Relaxed point defects in Ba3Y2O6 (I4/mmm)

Each is one defect in a periodic cell, named by the atoms that it adds and removes. Nearby atoms may have rearranged, and its site needn't be the most stable one. Unless it was free, the lattice is the bulk crystal's, which may come from another functional.

Co in place of one Y atom (Ba15CoO30Y9, charge +1, atomic moments summing to 2.9 μB), loosely relaxed in r2SCAN:
55
Lattice="8.748 -4.374 0 -4.374 -8.748 0 -2.187 -2.187 -10.7375" pbc="T T T"
Ba -2.169 -10.939 -10.704
Ba 2.223 -10.907 -10.709
Ba 2.21 -6.59 -10.705
Ba -2.226 -6.548 -10.708
O 2.202 -13.124 -9.119
O -4.375 -10.955 -9.09
O 4.381 -6.549 -9.074
O -2.194 -4.384 -9.074
O -2.2 -8.761 -8.958
O 2.181 -8.737 -9.008
O -0.016 -6.554 -8.992
O 0.022 -10.933 -8.92
O 4.366 -10.948 -8.876
O 2.202 -4.372 -8.788
Y -4.395 -8.781 -8.559
Y 4.379 -8.735 -8.585
Y -0.01 -4.373 -8.568
Y 0.04 -13.131 -8.544
Y -0.008 -8.736 -8.549
Ba 2.161 -10.974 -6.783
Ba -2.259 -10.934 -6.808
Ba 2.212 -6.628 -6.784
Ba 6.556 -6.579 -6.774
Ba -2.147 -6.502 -6.8
O 4.406 -8.561 -6.475
O -0.203 -4.291 -6.461
O -4.451 -8.986 -6.448
O 0.058 -8.625 -6.439
O 4.691 -4.433 -6.447
O -2.155 -6.398 -4.251
O -2.195 -10.986 -4.24
O 2.062 -10.91 -4.225
O 2.305 -6.559 -4.219
O 6.549 -6.601 -4.108
Ba -4.438 -8.858 -3.851
Ba 0.021 -8.782 -3.892
Ba 4.443 -8.66 -3.872
Ba 4.447 -4.451 -3.88
Ba -0.101 -4.324 -3.868
Co 6.558 -6.569 -2.251
Y -2.198 -6.556 -2.177
Y 2.177 -2.219 -2.155
Y 2.191 -10.948 -2.148
Y 2.207 -6.549 -2.138
O 6.568 -4.646 -1.994
O -0.267 -2.202 -1.981
O -2.215 -8.749 -1.901
O 4.653 -6.548 -1.934
O -2.195 -4.1 -1.914
O 4.372 -10.937 -1.801
O 2.224 -8.757 -1.764
O 0.01 -6.549 -1.8
O -0.013 -10.968 -1.715
O 2.177 -4.384 -1.677
Ba 8.723 -4.403 -0.007
